Relaxed structures from a DFT study of a Ge dangling bond (backed by two Si and one Ge) near the interface of SiO2 on relaxed Si0.25Ge0.75(001)

They can include metastable forms and reference structures, such as a clean host or a free molecule. Learned potentials proposed many of the starting structures, and made any amorphous part.

A reaction's end (Ge70H5O72Si66, charge +1), relaxed in r2SCAN:
213
Lattice="11.2212 0 0 0 11.2212 0 0.0683 0.5976 30.4881" pbc="T T T"
O 10.576 5.558 0.105
O 11.136 0.311 0.356
O 3.573 11.128 0.444
Ge 6.678 1.176 0.506
Ge 1.674 7.423 0.486
O 5.37 9.3 0.465
Si 4.795 4.817 0.716
Si 6.678 6.381 0.725
Si 0.965 1.483 0.816
Si 10.08 10.369 0.829
Si 9.633 4.491 0.89
Si 5.881 8.37 1.719
Si 2.76 0.379 1.822
Ge 5.671 2.936 1.931
Ge 2.907 5.813 1.871
Ge 8.343 0.185 2.035
Ge 0.1 8.642 1.961
Ge 11.047 3.035 2.109
Ge 8.31 5.749 2.321
Ge 4.175 1.603 3.33
Ge 1.457 4.404 3.329
Ge 4.299 7.261 3.285
Ge 7.047 9.818 3.324
Ge 1.582 10.024 3.314
Ge 9.863 7.268 3.419
Ge 9.711 1.593 3.52
Ge 7.015 4.191 3.589
Ge 0.039 0.133 4.745
Si 2.916 8.62 4.744
Ge 5.588 11.304 4.688
Si 2.829 3.005 4.754
Ge 5.57 5.743 4.789
Ge 0.031 5.782 4.775
Si 8.48 8.61 4.822
Si 8.439 2.939 4.989
Ge 1.439 1.593 6.13
Ge 1.475 7.22 6.12
Ge 7.065 7.165 6.139
Ge 6.998 1.484 6.187
Si 4.178 4.361 6.171
Si 9.864 4.378 6.201
Si 4.233 9.969 6.156
Si 9.858 9.977 6.169
Ge 2.848 0.155 7.541
Ge 5.591 2.956 7.549
Ge 5.638 8.589 7.537
Ge 0.033 2.98 7.567
Ge 2.823 5.77 7.56
Ge 8.462 5.762 7.574
Ge 0.031 8.591 7.556
Ge 8.465 11.341 7.577
Ge 4.207 1.574 9.007
Ge 9.844 1.571 8.988
Ge 7.054 4.329 8.978
Ge 1.442 4.356 9.001
Ge 4.228 7.191 8.971
Ge 9.835 7.193 9
Ge 7.058 9.946 8.996
Ge 1.457 9.969 8.994
Si 2.848 2.991 10.395
Si 8.473 2.966 10.377
Ge 5.614 5.746 10.37
Ge 11.218 5.735 10.397
Si 2.862 8.582 10.384
Si 8.441 8.584 10.391
Ge 0.027 11.37 10.409
Ge 5.64 11.37 10.396
Ge 1.457 7.151 11.746
Si 9.815 9.956 11.739
Ge 1.466 1.606 11.791
Ge 7.086 1.59 11.778
Si 9.825 4.323 11.771
Si 4.217 4.361 11.764
Ge 7.033 7.175 11.76
Si 4.241 9.958 11.752
Ge 8.428 5.72 13.133
Ge 11.194 8.538 13.083
Ge 2.908 11.381 13.147
Ge 5.662 3.042 13.152
Ge 11.247 3.004 13.21
Ge 2.828 5.711 13.195
Ge 5.591 8.567 13.179
Ge 8.488 11.362 13.176
Ge 1.401 9.953 14.425
Ge 9.848 7.08 14.537
Ge 4.337 1.604 14.577
Ge 9.846 1.597 14.624
Ge 4.147 7.179 14.624
Ge 7.091 9.91 14.569
Ge 1.451 4.34 14.719
Ge 7.008 4.447 14.664
Si 8.525 8.52 15.912
Si 2.662 8.565 15.926
Si 2.886 2.879 16.047
Si 8.442 3.021 15.975
Ge 0.077 11.341 15.951
Ge 5.786 11.376 15.993
Ge 11.248 5.815 16.128
Ge 5.568 5.896 16.118
Ge 3.755 10.397 16.971
Si 2.016 0.883 17.126
Si 10.312 9.506 17.111
Si 7.224 1.571 17.335
Si 0.83 7.828 17.264
Si 4.266 4.305 17.388
Si 7.079 7.35 17.372
Ge 9.911 4.21 17.48
H 10.923 3.167 17.98
O 8.406 0.91 18.307
O 7.74 6.292 18.408
O 6.495 8.542 18.413
Si 5.555 2.674 18.541
O 3.302 5.109 18.5
H 3.877 10.045 18.516
O 9.879 9.935 18.656
O 1.869 0.804 18.794
O 1.03 7.711 18.917
O 4.384 1.584 18.962
Si 8.891 5.498 19.223
Si 9.025 11.099 19.377
H 4.58 9.894 19.581
Si 2.945 1.601 19.706
O 0.89 5.225 19.664
O 2.306 3.058 19.84
Si 2.386 4.644 19.754
O 9.942 6.616 19.785
O 6.224 3.143 19.945
Si 6.759 9.099 19.888
Si 0.324 6.712 19.98
O 7.714 10.366 20.055
O 5.175 9.649 20.391
O 9.969 0.633 20.469
O 8.16 4.821 20.514
Si 6.724 4.247 20.995
O 5.593 5.41 21.04
O 7.105 7.979 20.983
O 3.232 0.999 21.167
O 2.983 5.138 21.162
O 4.008 7.498 21.312
O 0.677 7.176 21.482
Si 4.242 5.936 21.729
Si 4.383 8.969 21.79
Si 10.571 11.5 21.945
O 3.114 9.852 22.151
O 10.117 9.97 22.162
O 0.967 11.523 22.168
O 6.866 3.513 22.411
Si 2.565 11.391 22.372
Si 6.957 8.014 22.609
O 5.596 8.917 22.853
O 9.902 1.258 23.028
Si 0.532 6.915 23.069
O 6.835 6.528 23.185
O 4.231 5.786 23.331
O 8.199 8.685 23.312
O 11.046 5.5 23.379
Si 9.714 9.166 23.493
O 10.796 8.021 23.737
O 3.13 0.641 23.803
O 1.973 7.009 23.778
Si 6.579 3.071 23.934
O 5.194 2.258 24.07
O 9.848 3.481 24.349
O 7.72 2.018 24.372
Si 9.332 1.974 24.364
Si 3.223 6.297 24.502
Si 10.145 5.019 24.637
Si 7.178 5.952 24.679
O 6.581 4.447 24.812
O 8.784 5.884 24.783
O 9.66 10.099 24.77
Si 4.092 1.398 24.883
O 2.784 5.027 25.371
O 3.974 7.399 25.408
O 9.826 1.236 25.716
O 3.17 2.446 25.68
O 6.555 7.018 25.736
O 10.972 5.171 26.004
Si 10.229 10.919 26.006
O 4.77 11.596 25.951
O 0.621 10.779 26.106
Si 3.21 3.876 26.417
Si 5.199 7.604 26.454
O 5.221 9.17 26.871
O 4.658 4.181 27.06
Si 4.513 10.598 27.226
O 9.581 10.297 27.349
O 2.906 10.448 27.365
Si 1.421 11.034 27.502
O 2.185 3.848 27.634
Si 10.729 5.094 27.595
O 1.313 1.387 27.803
O 4.986 6.704 27.778
O 9.223 5.6 27.933
O 10.934 3.569 28.144
Si 5.236 5.155 28.212
O 6.802 4.768 28.316
O 0.584 6.105 28.273
Si 1.165 2.873 28.396
Si 10.296 9.753 28.699
O 0.635 10.23 28.667
O 5.042 11.178 28.658
O 10.338 8.156 28.874
Si 8.068 5.442 29.054
Si 0.181 7.085 29.507
O 4.52 4.956 29.646
H 7.434 2.32 29.749
O 7.526 6.839 29.725
O 9.487 10.395 29.934
O 1.553 2.842 29.954
O 8.667 4.483 30.236
Si 5.101 11.346 30.298
H 2.746 9.044 30.445

A reaction's end (Ge70H5O72Si66, charge +1), relaxed in r2SCAN:
213
Lattice="11.2212 0 0 0 11.2212 0 0.0683 0.5976 30.4881" pbc="T T T"
O 10.588 5.555 0.102
O 11.147 0.326 0.351
O 3.579 11.132 0.443
Ge 6.683 1.18 0.505
Ge 1.68 7.426 0.481
O 5.375 9.305 0.468
Si 4.8 4.82 0.713
Si 6.684 6.384 0.721
Si 0.976 1.496 0.818
Si 10.089 10.382 0.82
Si 9.641 4.494 0.889
Si 5.888 8.372 1.718
Si 2.767 0.382 1.821
Ge 5.677 2.94 1.929
Ge 2.912 5.816 1.868
Ge 8.35 0.19 2.031
Ge 0.105 8.649 1.952
Ge 11.052 3.039 2.114
Ge 8.316 5.754 2.318
Ge 4.181 1.606 3.329
Ge 1.462 4.409 3.329
Ge 4.304 7.263 3.282
Ge 7.055 9.822 3.32
Ge 1.586 10.027 3.31
Ge 9.868 7.275 3.413
Ge 9.714 1.596 3.519
Ge 7.02 4.195 3.585
Ge 0.043 0.135 4.742
Si 2.92 8.623 4.739
Ge 5.593 11.306 4.685
Si 2.834 3.008 4.752
Ge 5.574 5.746 4.786
Ge 0.035 5.787 4.771
Si 8.485 8.613 4.82
Si 8.442 2.942 4.987
Ge 1.442 1.595 6.127
Ge 1.478 7.224 6.117
Ge 7.068 7.168 6.136
Ge 7.001 1.488 6.185
Si 4.182 4.363 6.169
Si 9.866 4.383 6.197
Si 4.235 9.972 6.151
Si 9.862 9.98 6.167
Ge 2.85 0.155 7.538
Ge 5.593 2.957 7.548
Ge 5.638 8.592 7.532
Ge 0.034 2.982 7.561
Ge 2.825 5.773 7.555
Ge 8.463 5.765 7.571
Ge 0.034 8.593 7.553
Ge 8.467 11.344 7.574
Ge 4.208 1.574 9.004
Ge 9.846 1.574 8.985
Ge 7.055 4.332 8.976
Ge 1.445 4.358 8.994
Ge 4.227 7.195 8.968
Ge 9.836 7.195 8.996
Ge 7.058 9.949 8.989
Ge 1.458 9.97 8.993
Si 2.849 2.992 10.389
Si 8.474 2.967 10.374
Ge 11.221 5.736 10.391
Ge 5.614 5.75 10.366
Si 2.861 8.582 10.385
Si 8.438 8.586 10.383
Ge 0.026 11.37 10.405
Ge 5.64 11.368 10.394
Ge 1.452 7.151 11.748
Si 9.809 9.957 11.732
Ge 1.468 1.605 11.784
Ge 7.085 1.591 11.774
Si 9.827 4.326 11.765
Si 4.215 4.364 11.755
Ge 7.033 7.179 11.757
Si 4.244 9.954 11.753
Ge 5.661 3.05 13.142
Ge 8.434 5.727 13.124
Ge 11.179 8.536 13.078
Ge 2.906 11.378 13.142
Ge 11.247 3.001 13.201
Ge 2.829 5.71 13.192
Ge 5.592 8.562 13.187
Ge 8.482 11.358 13.172
Ge 1.394 9.944 14.407
Ge 9.833 7.087 14.548
Ge 4.342 1.609 14.563
Ge 9.847 1.591 14.614
Ge 4.147 7.167 14.632
Ge 7.092 9.91 14.576
Ge 1.44 4.345 14.712
Ge 7.013 4.454 14.65
Si 8.507 8.518 15.939
Si 2.655 8.567 15.908
Ge 0.071 11.327 15.938
Si 2.87 2.861 16.029
Si 8.447 3.029 15.956
Ge 5.754 11.362 15.985
Ge 11.239 5.815 16.126
Ge 5.599 5.9 16.127
Ge 3.752 10.356 17
Si 2.022 0.854 17.096
Si 10.312 9.498 17.115
Si 7.254 1.541 17.299
Si 4.242 4.301 17.349
Si 0.835 7.822 17.261
Si 7.062 7.38 17.445
Ge 9.906 4.205 17.478
H 10.919 3.156 17.964
O 8.447 0.926 18.275
O 3.338 5.183 18.446
O 7.736 6.276 18.425
Si 5.636 2.736 18.499
O 6.48 8.544 18.475
H 3.943 10.02 18.486
O 9.898 9.94 18.655
O 1.862 0.819 18.786
O 1.038 7.691 18.91
O 4.471 1.456 19.104
Si 8.892 5.487 19.231
H 4.89 0.619 19.388
Si 9.026 11.098 19.369
O 0.925 5.201 19.636
O 2.495 3.106 19.717
Si 2.449 4.705 19.712
Si 2.867 1.582 19.761
O 9.963 6.584 19.782
O 6.205 3.185 19.936
Si 0.342 6.687 19.974
Si 6.665 9.177 19.956
O 7.694 10.419 20.012
O 9.979 0.631 20.461
O 8.173 4.8 20.523
O 5.224 9.77 20.493
Si 6.721 4.279 21.012
O 5.61 5.451 21.035
O 7.148 8.048 21.022
O 3.021 5.17 21.13
O 3.138 1.033 21.221
O 4.018 7.55 21.245
O 0.696 7.132 21.477
Si 4.256 6.016 21.703
Si 4.432 9.032 21.733
Si 10.53 11.469 21.95
O 10.027 9.951 22.141
O 3.122 9.853 22.177
O 0.924 11.457 22.207
O 6.829 3.496 22.4
Si 2.524 11.344 22.423
Si 6.935 8.024 22.637
O 5.539 8.834 22.922
O 9.868 1.245 23.022
Si 0.517 6.897 23.066
O 6.885 6.504 23.165
O 4.229 5.857 23.306
O 11.038 5.479 23.382
O 8.141 8.706 23.414
Si 9.671 9.153 23.493
O 10.749 7.995 23.691
O 3.088 0.644 23.835
O 1.941 7.013 23.802
Si 6.555 3.064 23.933
O 5.169 2.253 24.066
O 9.829 3.468 24.339
O 7.697 2.011 24.368
Si 9.309 1.964 24.361
Si 3.218 6.317 24.494
Si 10.139 5 24.642
Si 7.179 5.945 24.669
O 6.569 4.442 24.801
O 8.782 5.864 24.819
O 9.731 10.104 24.755
Si 4.076 1.394 24.896
O 2.805 5.014 25.335
O 3.945 7.399 25.44
O 9.807 1.236 25.716
O 3.169 2.443 25.707
O 6.537 7.01 25.716
O 10.979 5.139 26.005
Si 10.249 10.929 26.004
O 4.771 11.595 25.955
O 0.641 10.823 26.121
Si 3.215 3.888 26.412
Si 5.196 7.605 26.451
O 5.23 9.171 26.873
O 4.661 4.195 27.057
Si 4.522 10.596 27.229
O 9.596 10.29 27.339
O 2.916 10.448 27.384
Si 1.438 11.05 27.52
O 2.188 3.874 27.632
Si 10.736 5.09 27.596
O 1.348 1.399 27.841
O 5.005 6.714 27.788
O 9.231 5.597 27.935
O 10.948 3.572 28.166
Si 5.243 5.162 28.211
O 6.807 4.765 28.32
O 0.586 6.115 28.263
Si 1.187 2.892 28.411
Si 10.303 9.759 28.695
O 0.642 10.236 28.673
O 5.056 11.18 28.659
O 10.34 8.163 28.883
Si 8.075 5.44 29.054
Si 0.186 7.088 29.503
O 4.525 4.959 29.645
H 7.436 2.326 29.748
O 7.535 6.838 29.725
O 9.493 10.411 29.925
O 1.575 2.872 29.971
O 8.673 4.484 30.239
Si 5.108 11.349 30.297
H 2.754 9.045 30.442

A reaction's end (Ge70H5O72Si66, charge +1), relaxed in r2SCAN:
213
Lattice="11.2212 0 0 0 11.2212 0 0.0683 0.5976 30.4881" pbc="T T T"
O 10.568 5.575 0.099
O 11.146 0.322 0.351
Ge 6.678 1.18 0.503
Ge 1.672 7.428 0.476
O 5.379 9.301 0.466
O 3.579 11.123 0.451
Si 4.798 4.822 0.711
Si 6.686 6.381 0.72
Si 0.981 1.489 0.814
Si 10.088 10.379 0.818
Si 9.641 4.498 0.889
Si 5.89 8.37 1.718
Si 2.766 0.378 1.826
Ge 5.672 2.941 1.928
Ge 2.908 5.821 1.864
Ge 8.348 0.192 2.026
Ge 0.101 8.649 1.953
Ge 11.058 3.042 2.103
Ge 8.314 5.752 2.321
Ge 4.178 1.609 3.329
Ge 1.461 4.413 3.326
Ge 4.3 7.267 3.28
Ge 7.053 9.825 3.319
Ge 1.582 10.027 3.313
Ge 9.864 7.277 3.414
Ge 9.714 1.603 3.51
Ge 7.014 4.197 3.586
Ge 0.038 0.141 4.74
Si 2.917 8.626 4.741
Ge 5.591 11.31 4.684
Si 2.831 3.013 4.751
Ge 0.032 5.789 4.769
Ge 5.569 5.75 4.785
Si 8.481 8.618 4.819
Si 8.44 2.945 4.984
Ge 1.437 1.602 6.126
Ge 1.474 7.227 6.117
Ge 7.063 7.174 6.135
Ge 6.999 1.492 6.184
Si 4.176 4.369 6.169
Si 9.862 4.387 6.197
Si 4.231 9.978 6.152
Si 9.858 9.986 6.165
Ge 2.845 0.164 7.537
Ge 5.59 2.964 7.545
Ge 5.635 8.598 7.533
Ge 0.03 2.989 7.563
Ge 2.82 5.777 7.557
Ge 8.459 5.771 7.569
Ge 0.029 8.599 7.551
Ge 8.463 11.349 7.574
Ge 4.203 1.586 9.003
Ge 9.84 1.581 8.985
Ge 7.049 4.339 8.974
Ge 1.437 4.366 8.999
Ge 4.223 7.201 8.967
Ge 9.83 7.203 8.996
Ge 1.452 9.979 8.99
Ge 7.053 9.956 8.993
Si 2.844 3.003 10.393
Si 8.467 2.976 10.372
Ge 11.211 5.746 10.394
Ge 5.609 5.757 10.366
Si 2.856 8.592 10.379
Si 8.433 8.592 10.388
Ge 5.635 11.382 10.392
Ge 11.241 11.377 10.405
Ge 1.448 7.166 11.744
Si 4.238 9.965 11.745
Si 9.802 9.967 11.736
Ge 1.46 1.614 11.784
Ge 7.078 1.605 11.777
Si 9.814 4.335 11.767
Si 4.21 4.377 11.762
Ge 7.026 7.184 11.761
Ge 8.416 5.725 13.136
Ge 11.174 8.545 13.079
Ge 2.904 11.388 13.136
Ge 11.237 3.012 13.199
Ge 5.659 3.066 13.152
Ge 2.826 5.733 13.193
Ge 5.583 8.577 13.18
Ge 8.472 11.37 13.174
Ge 1.399 9.952 14.407
Ge 9.829 7.09 14.541
Ge 4.346 1.603 14.563
Ge 9.825 1.617 14.613
Ge 4.138 7.199 14.633
Ge 7.075 9.925 14.575
Ge 1.433 4.361 14.699
Ge 6.993 4.468 14.683
Si 8.502 8.528 15.918
Si 2.655 8.594 15.928
Ge 0.051 11.343 15.926
Si 2.898 2.918 16.007
Si 8.423 3.024 15.986
Ge 5.76 11.375 16.009
Ge 11.235 5.818 16.122
Ge 5.567 5.94 16.142
Si 2.062 0.876 16.964
Si 10.311 9.492 17.093
Ge 3.776 10.362 17.051
Si 0.828 7.82 17.259
Si 7.231 1.55 17.353
Si 4.276 4.31 17.38
Si 7.069 7.401 17.434
Ge 9.902 4.214 17.477
H 10.923 3.167 17.964
O 8.437 0.908 18.307
O 7.744 6.283 18.394
Si 5.547 2.667 18.529
O 3.298 5.048 18.521
O 6.523 8.575 18.466
H 3.914 10.062 18.543
O 9.917 9.938 18.638
O 1.826 0.781 18.856
O 4.312 1.599 18.906
O 1 7.702 18.912
H 0.905 0.871 19.166
Si 8.877 5.488 19.225
Si 9.036 11.074 19.378
O 0.895 5.223 19.681
Si 2.991 1.636 19.795
Si 2.381 4.631 19.785
O 9.933 6.585 19.809
O 2.232 3.03 19.871
O 6.112 3.139 19.972
Si 0.313 6.707 19.993
Si 6.687 9.161 19.971
O 7.752 10.379 20.077
O 10.086 0.603 20.412
O 8.132 4.757 20.471
O 5.239 9.694 20.506
Si 6.686 4.245 20.994
O 5.598 5.441 21.039
O 7.171 7.995 21.003
O 3.255 1.007 21.222
O 3.01 5.093 21.183
O 3.968 7.507 21.26
O 0.674 7.177 21.488
Si 4.239 5.979 21.717
Si 4.444 8.977 21.738
Si 10.597 11.47 21.938
O 0.996 11.469 22.139
O 3.155 9.83 22.197
O 10.076 9.964 22.15
O 6.845 3.498 22.399
Si 2.596 11.337 22.41
Si 6.963 7.972 22.617
O 5.555 8.754 22.92
O 9.938 1.264 22.99
Si 0.529 6.928 23.079
O 6.934 6.458 23.162
O 4.249 5.839 23.324
O 11.046 5.512 23.394
O 8.171 8.682 23.369
Si 9.684 9.164 23.496
O 10.787 8.034 23.732
O 3.114 0.641 23.837
O 1.967 7.02 23.79
Si 6.588 3.048 23.925
O 5.2 2.243 24.074
O 7.734 1.983 24.326
Si 9.347 1.971 24.328
O 9.832 3.487 24.3
Si 3.229 6.314 24.498
Si 10.154 5.008 24.648
Si 7.204 5.925 24.677
O 6.617 4.413 24.815
O 9.684 10.128 24.752
Si 4.1 1.393 24.898
O 8.806 5.875 24.856
O 2.795 5.016 25.338
O 3.949 7.394 25.451
O 9.858 1.258 25.688
O 3.187 2.445 25.699
O 6.54 6.995 25.706
O 10.995 5.105 26.013
Si 10.252 10.941 25.991
O 4.787 11.595 25.962
O 0.643 10.796 26.102
Si 3.218 3.889 26.408
Si 5.209 7.6 26.449
O 5.245 9.168 26.869
O 4.662 4.206 27.052
Si 4.53 10.589 27.226
O 9.598 10.322 27.336
O 2.922 10.437 27.366
Si 1.443 11.037 27.5
O 2.191 3.863 27.628
Si 10.742 5.072 27.603
O 1.348 1.389 27.812
O 5.025 6.719 27.794
O 9.235 5.581 27.937
O 10.953 3.559 28.181
Si 5.247 5.165 28.212
O 6.808 4.756 28.327
O 0.585 6.105 28.269
Si 1.195 2.874 28.403
Si 10.306 9.766 28.683
O 0.648 10.235 28.661
O 5.051 11.173 28.661
O 10.341 8.167 28.855
Si 8.078 5.432 29.056
Si 0.177 7.093 29.494
O 4.523 4.962 29.643
H 7.43 2.327 29.745
O 7.539 6.833 29.725
O 9.498 10.405 29.921
O 1.594 2.842 29.96
O 8.674 4.479 30.244
Si 5.106 11.345 30.298
H 2.747 9.048 30.439

A reaction's end (Ge70H5O72Si66, charge +1), relaxed in r2SCAN:
213
Lattice="11.2212 0 0 0 11.2212 0 0.0683 0.5976 30.4881" pbc="T T T"
O 10.589 5.568 0.113
O 11.146 0.323 0.354
O 3.584 11.13 0.442
Ge 6.683 1.181 0.496
Ge 1.68 7.432 0.476
O 5.382 9.307 0.457
Si 4.803 4.824 0.705
Si 6.689 6.385 0.716
Si 0.979 1.492 0.811
Si 10.089 10.379 0.819
Si 9.645 4.498 0.889
Si 5.892 8.375 1.708
Si 2.77 0.383 1.816
Ge 5.678 2.942 1.922
Ge 2.913 5.821 1.861
Ge 8.35 0.194 2.024
Ge 0.107 8.65 1.952
Ge 11.058 3.041 2.107
Ge 8.317 5.755 2.317
Ge 4.182 1.611 3.323
Ge 1.465 4.414 3.322
Ge 4.305 7.268 3.275
Ge 7.056 9.826 3.314
Ge 1.588 10.03 3.308
Ge 9.869 7.278 3.411
Ge 9.716 1.601 3.512
Ge 7.019 4.198 3.582
Ge 0.043 0.141 4.737
Si 2.835 3.014 4.747
Si 2.923 8.627 4.736
Ge 5.594 11.31 4.679
Ge 0.037 5.79 4.766
Ge 5.574 5.751 4.781
Si 8.485 8.618 4.815
Si 8.444 2.946 4.982
Ge 1.441 1.603 6.121
Ge 1.479 7.229 6.112
Ge 7.068 7.174 6.132
Si 4.239 9.976 6.149
Ge 7.001 1.492 6.179
Si 4.181 4.37 6.165
Si 9.868 4.387 6.194
Si 9.862 9.986 6.162
Ge 2.851 0.163 7.529
Ge 5.594 2.965 7.541
Ge 0.034 8.6 7.547
Ge 5.642 8.596 7.534
Ge 0.036 2.989 7.561
Ge 2.825 5.78 7.552
Ge 8.465 5.771 7.566
Ge 8.466 11.35 7.569
Ge 4.206 1.583 8.996
Ge 9.842 1.582 8.981
Ge 7.055 4.339 8.97
Ge 1.444 4.369 8.995
Ge 4.227 7.199 8.968
Ge 9.836 7.203 8.992
Ge 1.459 9.98 8.983
Ge 7.063 9.956 8.992
Si 2.849 3.001 10.385
Si 8.473 2.979 10.369
Ge 11.215 5.745 10.391
Ge 5.616 5.752 10.367
Si 2.859 8.594 10.378
Si 8.445 8.591 10.389
Ge 0.027 11.379 10.395
Ge 5.638 11.38 10.387
Ge 1.458 7.162 11.742
Si 4.243 9.967 11.745
Si 9.826 9.964 11.736
Ge 1.454 1.625 11.775
Ge 7.085 1.597 11.769
Si 9.819 4.338 11.766
Si 4.218 4.363 11.762
Ge 7.03 7.187 11.755
Ge 8.418 5.731 13.128
Ge 11.188 8.528 13.091
Ge 2.898 11.397 13.121
Ge 11.239 3.018 13.201
Ge 5.68 3.057 13.155
Ge 2.828 5.721 13.184
Ge 5.587 8.577 13.178
Ge 8.49 11.373 13.16
Ge 1.397 9.985 14.426
Ge 9.82 7.093 14.549
Ge 4.301 1.621 14.575
Ge 9.829 1.614 14.61
Ge 4.159 7.172 14.624
Ge 7.103 9.912 14.556
Ge 1.439 4.367 14.703
Ge 7.003 4.472 14.681
Si 2.65 8.533 15.924
Si 8.502 8.53 15.933
Ge 0.043 11.36 15.941
Si 2.869 2.928 16.04
Si 8.447 3.044 15.971
Ge 5.842 11.417 15.978
Ge 11.23 5.82 16.116
Ge 5.575 5.918 16.151
Ge 3.698 10.511 16.675
Si 1.956 0.96 17.098
Si 10.293 9.524 17.114
Si 0.788 7.828 17.262
Si 7.256 1.609 17.369
Si 4.271 4.31 17.399
Si 7.056 7.398 17.437
Ge 9.915 4.214 17.486
H 10.939 3.166 17.951
O 8.451 0.918 18.279
O 7.754 6.291 18.39
O 3.318 5.115 18.509
O 6.475 8.561 18.455
Si 5.532 2.647 18.561
O 1.867 0.797 18.748
O 9.895 9.946 18.655
O 4.37 1.527 18.901
O 0.98 7.682 18.901
Si 8.873 5.485 19.23
H 2.551 9.394 19.27
H 3.268 9.591 19.256
Si 9.018 11.095 19.389
Si 2.95 1.562 19.692
O 0.909 5.2 19.659
O 2.346 3.039 19.799
Si 2.41 4.628 19.767
O 9.939 6.565 19.816
O 6.128 3.128 19.984
Si 0.321 6.675 19.993
Si 6.655 9.169 19.956
O 7.7 10.398 20.025
O 9.979 0.632 20.465
O 8.125 4.76 20.472
O 5.207 9.697 20.488
Si 6.684 4.242 21.005
O 5.59 5.433 21.038
O 7.16 8.015 20.992
O 3.204 0.971 21.151
O 2.999 5.112 21.176
O 3.974 7.511 21.273
O 0.689 7.153 21.48
Si 4.235 5.979 21.719
Si 4.426 8.992 21.742
Si 10.57 11.48 21.945
O 3.138 9.83 22.214
O 10.066 9.962 22.15
O 0.963 11.469 22.166
O 6.856 3.508 22.413
Si 2.57 11.348 22.372
Si 6.954 7.991 22.608
O 5.554 8.783 22.912
O 9.917 1.254 23.026
Si 0.527 6.912 23.072
O 6.917 6.475 23.152
O 4.245 5.83 23.325
O 11.043 5.495 23.383
O 8.166 8.684 23.368
Si 9.684 9.157 23.489
O 10.777 8.015 23.713
O 3.109 0.672 23.792
O 1.958 7.009 23.795
Si 6.582 3.062 23.938
O 5.194 2.26 24.079
O 9.845 3.476 24.346
O 7.724 2.004 24.36
Si 9.337 1.967 24.357
Si 3.227 6.31 24.498
Si 10.152 5.009 24.645
Si 7.198 5.94 24.665
O 6.601 4.435 24.818
O 8.8 5.875 24.836
O 9.693 10.101 24.762
Si 4.083 1.396 24.874
O 2.8 5.017 25.348
O 3.949 7.396 25.444
O 9.832 1.239 25.715
O 3.176 2.439 25.698
O 6.545 7.012 25.701
O 4.761 11.587 25.939
O 10.997 5.144 26.008
Si 10.244 10.924 25.998
O 0.636 10.794 26.115
Si 3.22 3.881 26.408
Si 5.208 7.604 26.441
O 5.237 9.17 26.87
O 4.666 4.191 27.056
Si 4.521 10.593 27.214
O 9.592 10.298 27.343
O 2.916 10.437 27.381
Si 1.436 11.036 27.509
O 2.196 3.86 27.631
Si 10.746 5.086 27.595
O 1.341 1.387 27.827
O 5.026 6.714 27.782
O 9.241 5.594 27.938
O 10.952 3.567 28.163
Si 5.25 5.162 28.203
O 6.813 4.758 28.325
O 0.593 6.107 28.275
Si 1.189 2.879 28.399
O 5.053 11.183 28.648
Si 10.303 9.758 28.692
O 0.643 10.233 28.673
O 10.341 8.161 28.878
Si 8.081 5.437 29.051
Si 0.185 7.089 29.501
O 4.529 4.965 29.64
H 7.443 2.332 29.746
O 7.542 6.837 29.724
O 9.494 10.402 29.929
O 1.578 2.857 29.961
O 8.68 4.485 30.241
Si 5.108 11.349 30.283
H 2.756 9.054 30.446
